Relaxed crystal structures

CaNi4O8 (R-3m), relaxed in r2SCAN+U:
{"group": "R-3m", "cell": {"a": 5.662, "c": 16.746}, "sites": [["Ca", "3a", 0, 0, 0], ["Ni", "3b", 0, 0, 0.5], ["Ni", "9d", 0.5, 0, 0.5], ["O", "6c", 0, 0, 0.2233], ["O", "18h", 0.1557, 0.8443, 0.1073]]}

KNi4O8 (R-3m), relaxed in r2SCAN+U:
{"group": "R-3m", "cell": {"a": 5.591, "c": 19.553}, "sites": [["K", "3a", 0, 0, 0], ["Ni", "3b", 0, 0, 0.5], ["Ni", "9d", 0.5, 0, 0.5], ["O", "6c", 0, 0, 0.2154], ["O", "18h", 0.1613, 0.8387, 0.1172]]}

BaMgNi3O8 (R-3m), relaxed in r2SCAN+U:
{"group": "R-3m", "cell": {"a": 5.67, "c": 19.104}, "sites": [["Ba", "3a", 0, 0, 0], ["Mg", "3b", 0, 0, 0.5], ["Ni", "9d", 0.5, 0, 0.5], ["O", "6c", 0, 0, 0.2165], ["O", "18h", 0.1563, 0.8437, 0.1148]]}

BaNi3CoO8 (R-3m), relaxed in r2SCAN+U:
{"group": "R-3m", "cell": {"a": 5.612, "c": 18.833}, "sites": [["Ba", "3a", 0, 0, 0], ["Co", "3b", 0, 0, 0.5], ["Ni", "9d", 0.5, 0, 0.5], ["O", "6c", 0, 0, 0.2207], ["O", "18h", 0.165, 0.835, 0.1153]]}

RaNi4O8 (R-3m), relaxed in r2SCAN+U:
{"group": "R-3m", "cell": {"a": 5.677, "c": 19.646}, "sites": [["Ra", "3a", 0, 0, 0], ["Ni", "3b", 0, 0, 0.5], ["Ni", "9d", 0.5, 0, 0.5], ["O", "6c", 0, 0, 0.2154], ["O", "18h", 0.1567, 0.8433, 0.1166]]}

CsNi3FeO8 (R-3m), relaxed in r2SCAN+U:
{"group": "R-3m", "cell": {"a": 5.678, "c": 21.843}, "sites": [["Cs", "3a", 0, 0, 0], ["Fe", "3b", 0, 0, 0.5], ["Ni", "9d", 0.5, 0, 0.5], ["O", "6c", 0, 0, 0.2099], ["O", "18h", 0.1571, 0.8429, 0.1219]]}
